Relaxed point defects in Cu2TiTe3 (C2/m)

Each is one defect in a periodic cell, named by the atoms that it adds and removes. Nearby atoms may have rearranged, and its site needn't be the most stable one. Unless it was free, the lattice is the bulk crystal's, which may come from another functional.

One Te vacancy (Cu16Te23Ti8, charge +2), loosely relaxed in r2SCAN:
47
Lattice="-0.849 -8.0052 7.1291 0.849 -8.0052 -7.1291 9.992 -6.0039 -0.1565" pbc="T T T"
Ti 3.756 -9.993 -6.764
Te 8.99 -14.114 -6.212
Cu 1.696 -8.012 -6.1
Te 5.66 -12.047 -5.704
Te 2.222 -9.982 -4.61
Cu 4.766 -10.085 -4.217
Cu 4.688 -13.943 -4.103
Cu 6.111 -12.049 -3.157
Cu 5.691 -8.013 -3.11
Cu 6.063 -16.002 -3.007
Te 8.634 -12.15 -2.808
Te 8.624 -16.036 -2.674
Te 5.249 -10.047 -1.659
Te 5.257 -5.977 -1.652
Te 5.224 -13.986 -1.571
Te 1.878 -11.981 -1.274
Te 1.911 -8.009 -1.259
Te 1.909 -3.974 -1.302
Cu 9.215 -18.031 -1.194
Cu 9.238 -14.044 -1.189
Cu 9.476 -10.598 -1.108
Ti 7.159 -12.041 -0.563
Ti 7.151 -16.008 -0.482
Ti 6.545 -8.014 -0.253
Ti 2.888 -14 0.342
Ti 2.88 -10.016 0.381
Ti 2.864 -5.986 0.369
Te 8.125 -9.908 0.903
Cu 0.801 -12.002 1.023
Cu 0.812 -7.977 1.035
Cu 0.822 -3.936 1.026
Te 8.142 -18.022 1.119
Te 8.148 -14.011 1.119
Te 4.803 -12.003 1.427
Te 4.815 -16.03 1.458
Te 4.664 -8.017 1.622
Te 1.372 -13.997 2.503
Te 1.315 -9.997 2.514
Te 1.329 -5.95 2.512
Cu 3.915 -13.967 2.905
Cu 3.83 -10.088 3.024
Cu 5.241 -11.974 3.98
Te 7.774 -11.923 4.321
Te 4.364 -10.011 5.548
Te 1.075 -8.017 5.816
Cu 8.615 -13.487 6.009
Ti 6.301 -11.995 6.575

One Te vacancy (Cu16Te23Ti8, charge +1, atomic moments summing to 0.8 μB), loosely relaxed in r2SCAN:
47
Lattice="-0.849 -8.0052 7.1291 0.849 -8.0052 -7.1291 9.992 -6.0039 -0.1565" pbc="T T T"
Ti 3.762 -10.001 -6.769
Te 9.019 -13.998 -6.1
Cu 1.717 -8.01 -6.09
Te 5.663 -12.055 -5.704
Te 2.229 -9.987 -4.611
Cu 4.768 -10.093 -4.211
Cu 6.061 -16 -3.07
Cu 6.083 -12.031 -3.144
Cu 5.642 -8.019 -3.104
Te 8.619 -12.114 -2.794
Te 8.616 -16.041 -2.676
Te 5.213 -13.993 -1.589
Te 5.193 -10.05 -1.638
Te 5.236 -5.96 -1.65
Te 1.854 -12.005 -1.266
Te 1.889 -8.006 -1.258
Te 1.911 -3.981 -1.304
Cu 9.194 -18.041 -1.194
Cu 9.222 -14.033 -1.199
Cu 9.466 -10.575 -1.086
Ti 7.139 -12.018 -0.556
Ti 7.12 -16.003 -0.507
Ti 6.779 -7.993 -0.357
Ti 2.891 -13.999 0.346
Ti 2.839 -10.026 0.378
Ti 2.878 -6.008 0.366
Cu 0.772 -12 1.033
Te 8.163 -9.99 0.98
Cu 0.788 -7.977 1.039
Cu 0.855 -3.956 1.035
Te 8.114 -18.007 1.115
Te 8.128 -14.009 1.107
Te 4.803 -11.993 1.424
Te 4.8 -16.03 1.457
Te 4.708 -8.045 1.522
Te 1.377 -13.989 2.507
Te 1.303 -9.994 2.523
Te 1.362 -5.967 2.518
Cu 3.922 -13.954 2.905
Cu 3.833 -10.059 3.001
Cu 3.896 -5.996 2.991
Cu 5.233 -11.964 3.98
Te 7.773 -11.959 4.34
Te 4.365 -9.998 5.533
Te 1.071 -8.013 5.82
Cu 8.599 -13.501 6.058
Ti 6.293 -12.005 6.591

One Te vacancy (Cu16Te23Ti8, charge -1, atomic moments summing to 0.9 μB), loosely relaxed in r2SCAN:
47
Lattice="-0.849 -8.0052 7.1291 0.849 -8.0052 -7.1291 9.992 -6.0039 -0.1565" pbc="T T T"
Ti 3.747 -10.15 -6.792
Cu 1.668 -7.993 -6.067
Te 8.988 -13.995 -6.019
Te 5.658 -11.94 -5.632
Te 2.268 -9.984 -4.606
Cu 4.819 -9.725 -4.284
Cu 4.769 -13.992 -4.15
Cu 6.084 -16.012 -3.147
Cu 6.026 -11.985 -3.078
Cu 6.027 -7.994 -3.068
Te 8.641 -16.025 -2.728
Te 8.579 -12.007 -2.684
Te 8.569 -8.011 -2.674
Te 5.205 -14.053 -1.552
Te 5.194 -9.985 -1.607
Te 5.197 -5.999 -1.608
Te 1.852 -11.97 -1.268
Te 1.849 -7.99 -1.259
Te 1.801 -4.03 -1.265
Cu 9.21 -18.04 -1.233
Cu 9.198 -14.007 -1.233
Cu 9.157 -10.015 -1.193
Ti 7.127 -16.01 -0.621
Ti 7.087 -12.005 -0.495
Ti 7.112 -8.005 -0.46
Ti 2.852 -13.912 0.335
Ti 2.905 -9.969 0.355
Ti 2.912 -5.987 0.359
Cu 0.758 -11.983 1.047
Cu 0.774 -7.992 1.043
Te 8.086 -17.973 1.054
Te 8.086 -14.079 1.065
Te 8.119 -10.033 1.128
Cu 0.767 -3.993 1.068
Te 4.784 -12.106 1.452
Te 4.799 -8.029 1.457
Te 1.412 -13.987 2.523
Te 1.379 -9.982 2.519
Te 1.365 -6 2.53
Cu 3.976 -14.287 2.831
Cu 3.931 -10.055 2.975
Cu 5.222 -12.056 4.013
Te 7.774 -12.062 4.459
Te 4.366 -9.971 5.567
Cu 8.406 -14.042 5.95
Te 1.104 -8.019 5.94
Ti 6.253 -12.023 6.621

One Ti vacancy (Cu16Te24Ti7, charge -4), relaxed in r2SCAN:
47
Lattice="-0.849 -8.0052 7.1291 0.849 -8.0052 -7.1291 9.992 -6.0039 -0.1565" pbc="T T T"
Ti 3.755 -9.98 -6.773
Te 8.998 -13.955 -6.055
Cu 1.619 -7.971 -6.119
Te 5.625 -12.027 -5.668
Te 2.19 -9.994 -4.649
Cu 4.717 -10.028 -4.124
Cu 6.035 -16.007 -3.11
Cu 5.999 -12.018 -3.08
Cu 6.175 -7.993 -2.965
Te 8.721 -8.017 -2.756
Te 8.601 -16.04 -2.681
Te 8.576 -12.036 -2.681
Te 5.2 -14.02 -1.587
Te 5.198 -10.013 -1.615
Te 5.212 -5.97 -1.599
Cu 9.203 -10.01 -1.255
Te 1.879 -8.007 -1.26
Te 1.903 -3.999 -1.278
Cu 9.183 -18.037 -1.199
Cu 9.188 -14.032 -1.2
Te 1.858 -12.018 -1.248
Ti 7.082 -16.023 -0.508
Ti 7.16 -11.966 -0.45
Ti 2.921 -10.004 0.341
Ti 2.913 -14.052 0.376
Ti 2.931 -5.981 0.351
Cu 0.785 -11.988 1.045
Te 8.134 -10.043 1.037
Cu 0.791 -7.992 1.034
Cu 0.763 -3.997 0.983
Te 8.128 -17.988 1.113
Te 8.121 -14.054 1.112
Te 4.787 -12.03 1.442
Te 4.86 -8.016 1.449
Te 4.786 -16.041 1.509
Te 1.368 -13.997 2.517
Te 1.393 -9.986 2.511
Te 1.365 -5.972 2.499
Cu 3.938 -9.976 2.947
Cu 3.905 -14.012 3.01
Cu 3.904 -6.066 2.963
Cu 5.152 -11.987 4.033
Te 7.72 -12.03 4.443
Te 4.354 -9.986 5.544
Cu 8.315 -14.039 5.891
Te 1.031 -7.997 5.859
Ti 6.297 -12.051 6.679

One Ti vacancy (Cu16Te24Ti7, charge -2), relaxed in r2SCAN:
47
Lattice="-0.849 -8.0052 7.1291 0.849 -8.0052 -7.1291 9.992 -6.0039 -0.1565" pbc="T T T"
Ti 3.75 -9.974 -6.786
Te 9.014 -13.997 -6.155
Cu 1.636 -7.955 -6.124
Te 5.645 -12.041 -5.67
Te 2.195 -9.984 -4.654
Cu 4.717 -10.044 -4.135
Cu 6.056 -15.993 -3.098
Cu 6.011 -12.021 -3.09
Cu 6.131 -8.008 -2.993
Te 8.604 -16.046 -2.675
Te 8.587 -12.109 -2.712
Te 8.614 -8.035 -2.602
Te 5.198 -14.014 -1.559
Te 5.203 -10.034 -1.611
Te 5.219 -5.965 -1.595
Cu 9.255 -10.101 -1.306
Te 1.905 -3.993 -1.272
Cu 9.184 -18.029 -1.182
Cu 9.178 -14.056 -1.175
Te 1.851 -11.981 -1.239
Te 1.859 -8.009 -1.233
Ti 7.084 -16.041 -0.495
Ti 7.14 -12.01 -0.48
Ti 2.926 -5.995 0.35
Ti 2.903 -14.01 0.351
Ti 2.918 -9.988 0.364
Te 8.143 -10.022 0.955
Cu 0.767 -3.994 0.989
Te 8.132 -17.997 1.131
Te 8.117 -14.067 1.141
Cu 0.79 -11.991 1.063
Cu 0.781 -7.99 1.066
Te 4.784 -16.043 1.521
Te 4.801 -12.008 1.456
Te 4.848 -8.013 1.457
Te 1.386 -13.996 2.519
Te 1.38 -9.99 2.536
Te 1.376 -5.961 2.509
Cu 3.919 -14.013 2.994
Cu 3.918 -9.956 2.968
Cu 3.908 -6.068 2.971
Cu 5.157 -11.98 4.034
Te 7.723 -11.971 4.412
Te 4.349 -9.967 5.564
Cu 8.369 -13.977 5.819
Te 1.045 -7.97 5.849
Ti 6.264 -12.04 6.657

One Ti vacancy (Cu16Te24Ti7, charge -3, atomic moments summing to 0.7 μB), relaxed in r2SCAN:
47
Lattice="-0.849 -8.0052 7.1291 0.849 -8.0052 -7.1291 9.992 -6.0039 -0.1565" pbc="T T T"
Ti 3.755 -9.978 -6.78
Te 9.013 -13.983 -6.105
Cu 1.638 -7.962 -6.126
Te 5.637 -12.032 -5.668
Te 2.188 -9.989 -4.653
Cu 4.71 -10.043 -4.137
Cu 6.042 -15.998 -3.102
Cu 6.004 -12.018 -3.088
Cu 6.14 -7.999 -2.991
Te 8.6 -16.046 -2.675
Te 8.581 -12.092 -2.704
Te 8.641 -8.036 -2.645
Te 5.199 -14.013 -1.573
Te 5.199 -10.018 -1.623
Te 5.216 -5.971 -1.6
Cu 9.248 -10.087 -1.29
Te 1.918 -4.002 -1.285
Cu 9.187 -18.03 -1.185
Cu 9.182 -14.051 -1.182
Te 1.859 -11.998 -1.24
Te 1.87 -8.007 -1.245
Ti 7.077 -16.034 -0.501
Ti 7.149 -11.975 -0.468
Ti 2.909 -14.026 0.367
Ti 2.921 -9.993 0.362
Ti 2.93 -5.991 0.357
Te 8.146 -10.02 0.987
Cu 0.773 -3.992 0.977
Te 8.127 -17.992 1.124
Te 8.113 -14.059 1.128
Cu 0.787 -11.991 1.056
Cu 0.782 -7.986 1.052
Te 4.788 -12.018 1.45
Te 4.782 -16.04 1.512
Te 4.856 -8.015 1.457
Te 1.374 -13.997 2.517
Te 1.379 -9.985 2.525
Te 1.37 -5.959 2.503
Cu 3.908 -14.012 3.001
Cu 3.922 -9.967 2.964
Cu 3.906 -6.065 2.97
Cu 5.155 -11.984 4.033
Te 7.724 -11.991 4.43
Te 4.356 -9.977 5.554
Te 1.046 -7.973 5.848
Cu 8.351 -13.999 5.853
Ti 6.284 -12.053 6.67

One interstitial Te atom (Cu16Te25Ti8, charge -2), loosely relaxed in r2SCAN:
49
Lattice="-0.849 -8.0052 7.1291 0.849 -8.0052 -7.1291 9.992 -6.0039 -0.1565" pbc="T T T"
Ti 3.72 -10.001 -6.807
Cu 1.469 -8.389 -6.17
Te 8.85 -14.107 -6.084
Te 5.654 -12.019 -5.737
Te 1.738 -6.359 -4.706
Te 2.288 -10.076 -4.529
Cu 4.846 -10.014 -4.236
Cu 6.178 -15.951 -3.181
Cu 6.164 -12 -3.213
Cu 6.113 -8.064 -3.123
Te 8.714 -12.023 -2.822
Te 8.705 -16.053 -2.704
Te 8.637 -8.027 -2.722
Te 5.231 -13.976 -1.699
Te 5.235 -10.047 -1.666
Te 5.255 -6.018 -1.52
Cu 9.268 -13.997 -1.301
Cu 9.208 -10.037 -1.268
Cu 9.149 -18.046 -1.176
Te 1.941 -8.098 -1.193
Te 1.834 -3.988 -1.218
Te 1.837 -12.016 -1.119
Ti 7.216 -12.001 -0.674
Ti 7.098 -15.909 -0.619
Ti 7.105 -8.1 -0.554
Ti 2.892 -6.013 0.298
Ti 2.924 -13.755 0.711
Ti 2.929 -10.272 0.707
Cu 0.674 -7.599 0.914
Te 8.082 -13.981 1.004
Te 7.981 -17.971 1.071
Te 8.194 -10.033 1.061
Cu 0.819 -4.002 1.074
Cu 0.569 -11.973 1.159
Te 5.176 -11.989 1.2
Te 4.778 -8.102 1.422
Te 4.749 -15.939 1.464
Te 0.934 -9.611 2.445
Te 1.473 -5.924 2.581
Cu 4.023 -6.038 2.862
Te 2.603 -12.026 2.979
Cu 4.014 -14.128 3.12
Cu 3.976 -9.875 3.117
Cu 5.368 -11.99 3.853
Te 7.834 -12.034 4.446
Te 4.395 -9.936 5.601
Cu 8.322 -14.052 5.897
Te 1.041 -7.929 5.976
Ti 6.242 -12.014 6.589

One interstitial Te atom (Cu16Te25Ti8, charge -1, atomic moments summing to 0.8 μB), loosely relaxed in r2SCAN:
49
Lattice="-0.849 -8.0052 7.1291 0.849 -8.0052 -7.1291 9.992 -6.0039 -0.1565" pbc="T T T"
Ti 3.724 -9.99 -6.814
Cu 1.472 -8.376 -6.171
Te 8.85 -14.105 -6.078
Te 5.658 -12.026 -5.734
Te 1.767 -6.361 -4.692
Te 2.284 -10.067 -4.531
Cu 4.841 -10.017 -4.234
Cu 6.173 -15.939 -3.171
Cu 6.16 -12.003 -3.205
Cu 6.118 -8.07 -3.125
Te 8.704 -12.019 -2.807
Te 8.697 -16.058 -2.705
Te 8.642 -8.022 -2.716
Te 5.239 -13.971 -1.681
Te 5.237 -10.054 -1.66
Te 5.251 -6.022 -1.535
Cu 9.268 -14.002 -1.302
Cu 9.22 -10.034 -1.261
Cu 9.149 -18.051 -1.177
Te 1.953 -8.08 -1.189
Te 1.845 -3.995 -1.215
Te 1.812 -12.009 -1.149
Ti 7.225 -12.008 -0.654
Ti 7.099 -15.923 -0.617
Ti 7.103 -8.102 -0.562
Ti 2.902 -6.016 0.309
Ti 2.937 -13.75 0.66
Ti 2.939 -10.266 0.656
Cu 0.669 -7.605 0.914
Te 8.098 -14.001 1.01
Te 7.993 -17.985 1.08
Te 8.189 -10.037 1.063
Cu 0.816 -4.004 1.077
Cu 0.58 -11.986 1.158
Te 5.164 -11.981 1.211
Te 4.771 -8.089 1.43
Te 4.755 -15.951 1.457
Te 0.957 -9.623 2.459
Te 1.446 -5.934 2.595
Cu 3.998 -6.029 2.883
Te 2.587 -12.005 2.951
Cu 4.029 -14.125 3.1
Cu 3.975 -9.856 3.11
Cu 5.332 -11.975 3.877
Te 7.815 -12.038 4.44
Te 4.395 -9.935 5.598
Cu 8.319 -14.047 5.899
Te 1.042 -7.934 5.968
Ti 6.248 -12.026 6.592

One interstitial Ti atom (Cu16Te24Ti9, charge +4), loosely relaxed in r2SCAN:
49
Lattice="-0.849 -8.0052 7.1291 0.849 -8.0052 -7.1291 9.992 -6.0039 -0.1565" pbc="T T T"
Ti 3.669 -10.066 -6.846
Cu 1.645 -8.009 -6.169
Te 8.992 -14.02 -6.112
Te 5.604 -12.036 -5.729
Te 2.206 -9.979 -4.656
Cu 4.746 -10.029 -4.232
Cu 6.047 -12.01 -3.167
Cu 5.995 -8.083 -3.09
Te 8.623 -8.119 -2.754
Te 8.614 -16.01 -2.716
Te 8.586 -12.05 -2.729
Te 5.211 -5.99 -1.65
Te 5.214 -13.994 -1.603
Te 5.161 -10.039 -1.638
Cu 9.255 -14.017 -1.279
Te 1.886 -11.985 -1.295
Te 1.85 -7.981 -1.267
Te 1.846 -4.039 -1.308
Cu 9.263 -17.936 -1.199
Cu 9.231 -10.121 -1.218
Ti 7.089 -16.037 -0.568
Ti 7.081 -11.99 -0.575
Ti 7.044 -8.013 -0.487
Ti 2.828 -14.028 0.284
Ti 2.84 -9.954 0.316
Ti 2.83 -5.998 0.381
Cu 0.824 -12.008 1.022
Te 8.116 -9.986 1.046
Cu 0.777 -3.978 1.018
Te 8.142 -18.033 1.064
Te 8.207 -14.008 1.052
Cu 0.833 -7.997 1.069
Te 4.79 -16.019 1.433
Te 4.761 -8.018 1.41
Te 4.807 -12.059 1.479
Te 1.341 -14.031 2.48
Te 1.373 -10.016 2.514
Te 1.358 -5.961 2.527
Cu 3.858 -14.046 2.927
Cu 3.915 -10.004 2.911
Cu 3.905 -6.017 2.957
Ti 6.557 -14.006 3.219
Cu 5.222 -7.989 3.973
Cu 5.166 -11.913 4.064
Te 7.799 -11.921 4.398
Te 4.321 -9.948 5.512
Cu 8.28 -14.033 5.771
Te 0.989 -8.008 5.786
Ti 6.203 -11.993 6.675

One interstitial Ti atom (Cu16Te24Ti9, charge +3, atomic moments summing to 0.9 μB), relaxed in r2SCAN:
49
Lattice="-0.849 -8.0052 7.1291 0.849 -8.0052 -7.1291 9.992 -6.0039 -0.1565" pbc="T T T"
Ti 3.678 -10.048 -6.829
Cu 1.643 -7.996 -6.178
Te 9.002 -14.035 -6.116
Te 5.614 -12.035 -5.725
Te 2.193 -9.974 -4.658
Cu 4.728 -10.048 -4.221
Cu 6.065 -15.987 -3.15
Cu 6.052 -12.004 -3.162
Cu 5.993 -8.124 -3.122
Te 8.609 -16.006 -2.715
Te 8.591 -12.069 -2.726
Te 8.643 -8.156 -2.745
Te 5.222 -5.983 -1.681
Te 5.209 -13.99 -1.602
Te 5.153 -10.034 -1.626
Cu 9.246 -14.029 -1.254
Te 1.885 -11.969 -1.29
Te 1.851 -7.972 -1.261
Te 1.859 -4.038 -1.294
Cu 9.257 -17.902 -1.175
Cu 9.242 -10.15 -1.211
Ti 7.077 -11.993 -0.573
Ti 7.098 -16.068 -0.548
Ti 7.043 -7.999 -0.518
Ti 2.834 -14.019 0.278
Ti 2.833 -9.951 0.334
Ti 2.831 -5.994 0.4
Cu 0.808 -12.003 1.023
Te 8.106 -9.98 1.036
Cu 0.763 -3.976 1.021
Te 8.123 -18.065 1.071
Te 8.154 -14.012 1.06
Cu 0.795 -7.993 1.065
Te 4.783 -16.042 1.411
Te 4.752 -7.995 1.412
Te 4.798 -12.034 1.454
Te 1.349 -14.022 2.475
Te 1.357 -10.007 2.517
Te 1.343 -5.962 2.526
Cu 3.88 -14.045 2.891
Cu 3.896 -9.977 2.912
Cu 3.891 -6.001 2.97
Ti 6.549 -14.007 3.375
Cu 5.206 -11.863 4.005
Te 7.876 -11.889 4.391
Te 4.326 -9.963 5.496
Cu 8.318 -14.038 5.764
Te 1.01 -8.007 5.786
Ti 6.214 -12.074 6.581

Cu in place of one Te atom (Cu17Te23Ti8, charge +1), relaxed in r2SCAN:
48
Lattice="-0.849 -8.0052 7.1291 0.849 -8.0052 -7.1291 9.992 -6.0039 -0.1565" pbc="T T T"
Ti 3.717 -9.991 -6.755
Cu 1.604 -7.984 -6.094
Te 8.933 -14.016 -6.036
Te 5.631 -12.01 -5.645
Te 2.208 -9.951 -4.581
Cu 4.758 -9.995 -4.158
Cu 4.745 -14.009 -4.12
Cu 6.081 -15.991 -3.124
Cu 6.086 -11.984 -3.087
Cu 6.085 -8.001 -3.149
Te 8.66 -16.007 -2.684
Te 8.666 -12.04 -2.69
Te 8.617 -8.029 -2.686
Te 5.205 -13.992 -1.581
Te 5.167 -9.964 -1.597
Te 5.129 -6.05 -1.645
Te 1.846 -11.976 -1.275
Te 1.874 -4.022 -1.251
Cu 9.182 -18.04 -1.215
Cu 9.319 -14.033 -1.231
Cu 9.198 -10.021 -1.209
Cu 1.915 -7.92 -1.206
Ti 7.15 -16.02 -0.503
Ti 7.143 -12.029 -0.524
Ti 7.095 -8.015 -0.53
Ti 2.844 -14.018 0.344
Ti 2.898 -10.055 0.389
Ti 2.982 -5.91 0.435
Cu 0.78 -12.027 1.041
Cu 0.929 -7.99 0.957
Cu 0.777 -3.948 1.048
Te 8.115 -18.04 1.091
Te 8.218 -14.006 1.053
Te 8.117 -10.013 1.092
Te 4.798 -16.024 1.428
Te 4.763 -11.994 1.445
Te 4.749 -8.003 1.428
Te 1.359 -14.02 2.545
Te 1.346 -9.994 2.493
Te 1.356 -5.98 2.495
Cu 3.915 -14.023 2.914
Cu 3.886 -9.998 2.975
Cu 5.174 -12.013 4.013
Te 7.729 -12.038 4.441
Te 4.354 -9.987 5.519
Cu 8.324 -14.025 5.927
Te 0.997 -8.01 5.867
Ti 6.218 -12.026 6.597

Cu in place of one Te atom (Cu17Te23Ti8, charge -1), relaxed in r2SCAN:
48
Lattice="-0.849 -8.0052 7.1291 0.849 -8.0052 -7.1291 9.992 -6.0039 -0.1565" pbc="T T T"
Ti 3.811 -10.109 -6.762
Te 9.011 -14.03 -6.042
Cu 1.693 -8.002 -6.043
Te 5.663 -12.043 -5.666
Te 2.28 -10.006 -4.588
Cu 4.862 -9.897 -4.293
Cu 6.05 -8.005 -3.245
Cu 6.07 -16.012 -3.137
Cu 6.057 -12.018 -3.108
Te 8.608 -16.035 -2.679
Te 8.6 -12.029 -2.684
Te 8.59 -8.016 -2.7
Te 5.209 -9.967 -1.663
Te 5.224 -6.019 -1.632
Te 5.202 -14.036 -1.543
Cu 9.209 -18.048 -1.205
Cu 9.177 -14.015 -1.204
Te 1.844 -11.956 -1.247
Cu 9.181 -10.014 -1.218
Te 1.825 -7.997 -1.241
Te 1.83 -4.024 -1.245
Ti 7.062 -16.028 -0.557
Ti 7.097 -12.012 -0.511
Ti 7.115 -8.013 -0.508
Ti 2.908 -13.934 0.358
Ti 2.897 -9.967 0.353
Ti 2.897 -6.002 0.353
Te 8.073 -18.006 1.071
Te 8.059 -14.05 1.09
Cu 0.757 -11.987 1.064
Te 8.134 -10.018 1.099
Cu 0.749 -7.991 1.059
Cu 0.785 -3.99 1.068
Cu 4.608 -15.99 1.369
Te 4.795 -12.022 1.437
Te 4.786 -8.023 1.447
Te 1.413 -13.977 2.54
Te 1.375 -9.979 2.525
Te 1.366 -5.998 2.532
Cu 3.991 -14.103 2.87
Cu 3.919 -10.031 2.979
Cu 3.909 -6.014 2.984
Cu 5.236 -12.025 4.008
Te 7.783 -12.051 4.464
Te 4.361 -9.978 5.573
Cu 8.428 -14.049 5.93
Te 1.112 -8.031 5.955
Ti 6.262 -12.056 6.625

Cu in place of one Te atom (Cu17Te23Ti8, charge -2, atomic moments summing to 0.9 μB), loosely relaxed in r2SCAN:
48
Lattice="-0.849 -8.0052 7.1291 0.849 -8.0052 -7.1291 9.992 -6.0039 -0.1565" pbc="T T T"
Ti 3.822 -10.101 -6.777
Te 9.057 -14.024 -6.019
Cu 1.728 -7.995 -6.035
Te 5.665 -12.041 -5.667
Te 2.3 -10.011 -4.59
Cu 4.87 -9.888 -4.302
Cu 6.072 -7.998 -3.259
Cu 6.065 -16.004 -3.128
Cu 6.072 -12.021 -3.118
Te 8.602 -16.039 -2.67
Te 8.609 -12.027 -2.684
Te 8.614 -8.016 -2.713
Te 5.199 -9.991 -1.687
Te 5.199 -6.016 -1.647
Te 5.198 -14.037 -1.529
Te 1.82 -12.002 -1.253
Te 1.831 -4.014 -1.25
Cu 9.184 -18.063 -1.206
Cu 9.177 -14.017 -1.199
Cu 9.193 -10.014 -1.217
Te 1.825 -7.984 -1.227
Ti 7.062 -16.027 -0.549
Ti 7.088 -11.947 -0.522
Ti 7.073 -7.99 -0.517
Ti 2.911 -13.925 0.362
Ti 2.898 -10.018 0.354
Ti 2.898 -5.984 0.355
Te 8.052 -18.012 1.065
Te 8.036 -14.042 1.073
Cu 0.734 -11.996 1.064
Te 8.15 -10.027 1.104
Cu 0.737 -7.993 1.062
Cu 0.793 -3.993 1.067
Cu 4.613 -15.99 1.357
Te 4.8 -12.011 1.444
Te 4.78 -8.014 1.461
Te 1.422 -13.966 2.548
Te 1.357 -9.988 2.532
Te 1.364 -5.999 2.54
Cu 3.997 -14.104 2.86
Cu 3.906 -10.023 2.991
Cu 3.902 -6.011 2.997
Cu 5.232 -12.014 4.012
Te 7.78 -12.068 4.456
Te 4.362 -9.977 5.576
Cu 8.44 -14.052 5.934
Te 1.123 -8.009 5.955
Ti 6.26 -12.123 6.629

Cu in place of one Ti atom (Cu17Te24Ti7, charge -3), relaxed in r2SCAN:
48
Lattice="-0.849 -8.0052 7.1291 0.849 -8.0052 -7.1291 9.992 -6.0039 -0.1565" pbc="T T T"
Ti 3.728 -9.966 -6.763
Cu 1.605 -7.954 -6.107
Te 8.977 -13.943 -6.039
Te 5.602 -12.014 -5.677
Te 2.15 -9.989 -4.644
Cu 4.678 -10.04 -4.142
Cu 6.035 -15.994 -3.128
Cu 5.991 -12.016 -3.11
Cu 6.192 -7.991 -2.812
Te 8.591 -16.037 -2.69
Te 8.56 -12.036 -2.703
Te 5.178 -14.016 -1.597
Te 5.147 -10.04 -1.633
Te 5.165 -5.941 -1.605
Cu 9.204 -10.031 -1.27
Te 1.861 -8.009 -1.266
Te 1.888 -3.991 -1.269
Cu 9.182 -18.036 -1.21
Cu 9.184 -14.024 -1.215
Te 1.847 -12.03 -1.246
Ti 7.065 -16.019 -0.522
Ti 7.105 -11.998 -0.504
Cu 7.809 -8.001 -0.446
Ti 2.896 -10.013 0.339
Ti 2.9 -14.061 0.387
Ti 2.903 -5.992 0.35
Cu 0.77 -11.988 1.045
Cu 0.777 -7.988 1.031
Cu 0.747 -3.999 0.993
Te 8.109 -18.002 1.094
Te 8.11 -14.037 1.091
Te 8.118 -10.067 1.069
Te 4.762 -12.032 1.438
Te 4.821 -8.006 1.438
Te 4.772 -16.046 1.525
Te 1.359 -13.989 2.526
Te 1.379 -9.984 2.506
Te 1.346 -5.973 2.502
Cu 3.924 -9.973 2.941
Cu 3.906 -14.023 3.002
Cu 3.885 -6.055 2.955
Cu 5.145 -11.976 4.01
Te 7.892 -16.017 4.294
Te 7.71 -12.017 4.421
Te 4.34 -9.968 5.532
Cu 8.327 -14.004 5.867
Te 1.016 -7.979 5.863
Ti 6.246 -12.02 6.626

Cu in place of one Ti atom (Cu17Te24Ti7, charge -2, atomic moments summing to 0.8 μB), relaxed in r2SCAN:
48
Lattice="-0.849 -8.0052 7.1291 0.849 -8.0052 -7.1291 9.992 -6.0039 -0.1565" pbc="T T T"
Ti 3.727 -9.968 -6.766
Te 8.983 -13.938 -6.062
Cu 1.608 -7.956 -6.111
Te 5.62 -12.022 -5.68
Te 2.166 -9.979 -4.641
Cu 4.692 -10.036 -4.142
Cu 6.044 -15.993 -3.127
Cu 5.995 -12.022 -3.111
Cu 6.158 -7.983 -2.858
Te 8.593 -16.034 -2.693
Te 8.562 -12.05 -2.708
Te 5.179 -14.021 -1.584
Te 5.172 -10.044 -1.63
Te 5.174 -5.934 -1.604
Cu 9.22 -10.062 -1.267
Te 1.847 -8 -1.253
Te 1.879 -3.98 -1.26
Cu 9.183 -18.034 -1.218
Cu 9.177 -14.028 -1.208
Te 1.845 -12.006 -1.246
Ti 7.07 -16.035 -0.519
Ti 7.092 -12.026 -0.51
Cu 7.799 -8.005 -0.423
Ti 2.9 -9.996 0.342
Ti 2.904 -5.989 0.347
Ti 2.889 -14.036 0.371
Cu 0.776 -11.993 1.05
Cu 0.771 -7.987 1.045
Cu 0.749 -3.995 1.009
Te 8.12 -18.011 1.091
Te 8.106 -14.043 1.101
Te 8.118 -10.077 1.061
Te 4.774 -12.022 1.442
Te 4.813 -8.003 1.437
Te 4.766 -16.038 1.525
Te 1.365 -13.992 2.525
Te 1.375 -9.987 2.512
Te 1.356 -5.972 2.507
Cu 3.915 -9.962 2.948
Cu 3.907 -14.018 2.994
Cu 3.889 -6.059 2.957
Cu 5.15 -11.971 4.01
Te 7.846 -16.043 4.319
Te 7.71 -12.014 4.412
Te 4.336 -9.963 5.541
Cu 8.328 -14.012 5.846
Te 1.015 -7.976 5.858
Ti 6.238 -12.011 6.618
